Relaxed structures: R-3m LiCoO2(0001) on P63/mmc BN(0001)

6 cells of LiCoO2(0001) on 8 of BN(0001), with [1-100] along [11-20]; the film is strained by +3.1% and +3.1% in the plane and −2.1% along its normal. The learned potential PET-MAD placed the film on the substrate, for up to three pairs of terminations. DFT then relaxed up to 6 Å on each side of the interface, with the rest of the substrate held and the rest of the film rigid, and the same atoms of each slab alone.

The interface (48 B, 24 Co, 24 Li, 48 N and 48 O atoms), relaxed in r2SCAN+rVV10:
192
Lattice="5.0046 0 0 0 8.6682 0 0 0 50.4" pbc="T T F"
N 1.268 0.723 7.018
N 3.77 0.723 7.018
B 0.017 1.445 7.018
B 2.519 1.445 7.018
N 0.017 2.89 7.018
N 2.519 2.89 7.018
B 1.268 3.612 7.018
B 3.77 3.612 7.018
N 1.268 5.057 7.018
N 3.77 5.057 7.018
B 0.017 5.779 7.018
B 2.519 5.779 7.018
N 0.017 7.224 7.018
N 2.519 7.224 7.018
B 1.268 7.946 7.018
B 3.77 7.946 7.018
B 1.242 0.713 10.341
B 3.744 0.713 10.341
N 2.493 1.436 10.341
N 4.995 1.436 10.341
B 2.493 2.88 10.341
B 4.995 2.88 10.341
N 1.241 3.603 10.341
N 3.744 3.603 10.341
B 1.242 5.047 10.341
B 3.744 5.047 10.341
N 2.493 5.77 10.341
N 4.995 5.77 10.341
B 2.493 7.214 10.341
B 4.995 7.214 10.341
N 1.241 7.937 10.341
N 3.744 7.937 10.341
N 1.251 0.722 13.709
N 3.753 0.722 13.709
B 0 1.445 13.709
B 2.502 1.445 13.709
N 0 2.889 13.709
N 2.502 2.889 13.709
B 1.251 3.612 13.709
B 3.753 3.612 13.709
N 1.251 5.056 13.709
N 3.753 5.056 13.709
B 0 5.779 13.709
B 2.502 5.779 13.709
N 0 7.223 13.709
N 2.502 7.223 13.709
B 1.251 7.946 13.709
B 3.753 7.946 13.709
B 1.251 0.722 16.945
B 3.753 0.722 16.945
N 0 1.445 16.945
N 2.502 1.445 16.945
B 0 2.889 16.945
B 2.502 2.889 16.945
N 1.251 3.612 16.945
N 3.753 3.612 16.945
B 1.251 5.056 16.945
B 3.753 5.056 16.945
N 0 5.779 16.945
N 2.502 5.779 16.945
B 0 7.223 16.945
B 2.502 7.223 16.945
N 1.251 7.946 16.945
N 3.753 7.946 16.945
N 1.273 0.769 20.267
N 3.775 0.77 20.267
B 0.022 1.492 20.265
B 2.524 1.492 20.263
N 0.021 2.936 20.256
N 2.524 2.936 20.26
B 1.273 3.659 20.258
B 3.775 3.659 20.259
N 1.273 5.103 20.259
N 3.775 5.104 20.26
B 0.022 5.826 20.263
B 2.524 5.826 20.262
N 0.021 7.271 20.267
N 2.524 7.27 20.271
B 1.273 7.993 20.269
B 3.775 7.993 20.269
B 2.534 2.975 23.513
N 1.284 3.691 23.52
N 3.787 3.689 23.505
B 3.795 5.132 23.544
B 1.277 0.803 23.614
B 3.792 0.804 23.621
N 0.032 1.523 23.568
N 2.534 1.529 23.618
B 0.034 2.965 23.553
B 1.274 5.133 23.561
N 0.031 5.86 23.55
N 2.535 5.85 23.609
B 0.033 7.3 23.636
B 2.535 7.299 23.598
N 1.288 8.024 23.62
N 3.783 8.025 23.641
Li 2.616 2.413 25.988
Li 2.614 5.341 25.973
Li 2.625 8.22 25.993
O 3.45 0.987 26.844
O 3.44 3.88 26.833
O 3.446 6.772 26.841
O 0.994 2.433 26.886
O 0.995 5.325 26.882
O 0.994 8.216 26.893
Co 4.325 2.436 27.824
Co 4.323 5.324 27.821
Co 4.325 8.214 27.83
Co 1.794 0.991 27.872
Co 1.794 3.88 27.863
Co 1.794 6.769 27.868
O 0.124 0.993 28.825
O 2.657 2.437 28.838
O 0.122 3.881 28.818
O 2.657 5.323 28.836
O 0.123 6.766 28.823
O 2.656 8.213 28.843
Li 3.473 0.992 30.121
Li 0.979 2.436 30.136
Li 3.472 3.88 30.118
Li 0.978 5.324 30.135
Li 3.473 6.768 30.12
Li 0.981 8.213 30.139
O 1.809 0.991 31.404
O 4.311 2.435 31.404
O 1.809 3.88 31.404
O 4.311 5.325 31.404
O 1.809 6.769 31.404
O 4.311 8.214 31.404
Co 0.14 0.991 32.39
Co 2.642 2.435 32.39
Co 0.14 3.88 32.39
Co 2.642 5.325 32.39
Co 0.14 6.769 32.39
Co 2.642 8.214 32.39
O 3.475 0.99 33.376
O 0.973 2.434 33.376
O 3.475 3.879 33.376
O 0.973 5.324 33.376
O 3.475 6.768 33.376
O 0.973 8.213 33.376
Li 1.808 0.99 34.652
Li 4.311 2.435 34.652
Li 1.808 3.88 34.652
Li 4.311 5.324 34.652
Li 1.808 6.769 34.652
Li 4.311 8.214 34.652
O 0.141 0.991 35.928
O 2.643 2.435 35.928
O 0.141 3.88 35.928
O 2.643 5.325 35.928
O 0.141 6.769 35.928
O 2.643 8.214 35.928
Co 3.476 0.991 36.914
Co 0.974 2.435 36.914
Co 3.476 3.88 36.914
Co 0.974 5.325 36.914
Co 3.476 6.769 36.914
Co 0.974 8.214 36.914
O 1.807 0.99 37.899
O 4.309 2.434 37.899
O 1.807 3.879 37.899
O 4.309 5.324 37.899
O 1.807 6.768 37.899
O 4.309 8.213 37.899
Li 0.143 0.992 39.192
Li 2.646 2.435 39.205
Li 0.143 3.881 39.192
Li 2.646 5.325 39.205
Li 0.143 6.771 39.192
Li 2.646 8.214 39.205
O 3.454 0.992 40.484
O 0.995 2.437 40.504
O 3.454 3.881 40.484
O 0.995 5.326 40.504
O 3.454 6.77 40.484
O 0.995 8.216 40.504
Co 4.321 2.436 41.444
Co 4.321 5.325 41.444
Co 4.321 8.215 41.444
Co 1.794 0.992 41.503
Co 1.794 3.881 41.503
Co 1.794 6.77 41.503
O 0.113 0.991 42.42
O 0.113 3.88 42.42
O 0.113 6.77 42.42
O 2.677 2.435 42.482
O 2.677 5.325 42.482
O 2.677 8.214 42.482
Li 3.514 0.992 43.341
Li 3.514 3.881 43.341
Li 3.514 6.77 43.341

The strained slab of R-3m LiCoO2(0001) alone (24 Co, 24 Li and 48 O atoms), relaxed in r2SCAN+rVV10:
96
Lattice="5.0046 0 0 0 8.6682 0 0 0 30.72" pbc="T T F"
Li 2.619 2.439 6.676
Li 2.619 5.329 6.676
Li 2.619 8.218 6.676
O 3.445 0.995 7.536
O 3.445 3.884 7.536
O 3.445 6.773 7.536
O 1.002 2.439 7.592
O 1.002 5.329 7.592
O 1.002 8.218 7.592
Co 4.328 2.439 8.524
Co 4.328 5.329 8.524
Co 4.328 8.218 8.524
Co 1.799 0.995 8.57
Co 1.799 3.884 8.57
Co 1.799 6.773 8.57
O 0.126 0.995 9.525
O 2.663 2.439 9.543
O 0.126 3.884 9.525
O 2.663 5.329 9.543
O 0.126 6.774 9.525
O 2.663 8.218 9.543
Li 3.477 0.996 10.815
Li 0.981 2.44 10.832
Li 3.477 3.885 10.815
Li 0.981 5.33 10.832
Li 3.477 6.774 10.815
Li 0.981 8.219 10.832
O 1.814 0.995 12.113
O 4.316 2.44 12.113
O 1.814 3.884 12.113
O 4.316 5.329 12.113
O 1.814 6.774 12.113
O 4.316 8.218 12.113
Co 0.145 0.995 13.099
Co 2.647 2.439 13.099
Co 0.145 3.884 13.099
Co 2.647 5.329 13.099
Co 0.145 6.774 13.099
Co 2.647 8.218 13.099
O 3.481 0.994 14.085
O 0.978 2.439 14.085
O 3.481 3.883 14.085
O 0.978 5.328 14.085
O 3.481 6.773 14.085
O 0.978 8.217 14.085
Li 1.813 0.995 15.361
Li 4.316 2.439 15.361
Li 1.813 3.884 15.361
Li 4.316 5.329 15.361
Li 1.813 6.773 15.361
Li 4.316 8.218 15.361
O 0.146 0.995 16.636
O 2.648 2.44 16.636
O 0.146 3.884 16.636
O 2.648 5.329 16.636
O 0.146 6.774 16.636
O 2.648 8.218 16.636
Co 3.481 0.995 17.622
Co 0.979 2.439 17.622
Co 3.481 3.884 17.622
Co 0.979 5.329 17.622
Co 3.481 6.774 17.622
Co 0.979 8.218 17.622
O 1.812 0.994 18.608
O 4.315 2.439 18.608
O 1.812 3.883 18.608
O 4.315 5.328 18.608
O 1.812 6.773 18.608
O 4.315 8.217 18.608
Li 0.148 0.996 19.901
Li 2.651 2.439 19.913
Li 0.148 3.885 19.901
Li 2.651 5.329 19.913
Li 0.148 6.775 19.901
Li 2.651 8.218 19.913
O 3.459 0.996 21.193
O 1 2.441 21.212
O 3.459 3.885 21.193
O 1 5.33 21.212
O 3.459 6.775 21.193
O 1 8.22 21.212
Co 1.799 0.996 22.211
Co 4.326 2.44 22.153
Co 1.799 3.885 22.211
Co 4.326 5.33 22.153
Co 1.799 6.774 22.211
Co 4.326 8.219 22.153
O 0.119 0.995 23.129
O 0.119 3.885 23.129
O 0.119 6.774 23.129
O 2.682 2.44 23.19
O 2.682 5.329 23.19
O 2.682 8.218 23.19
Li 3.52 0.996 24.05
Li 3.52 3.885 24.05
Li 3.52 6.775 24.05
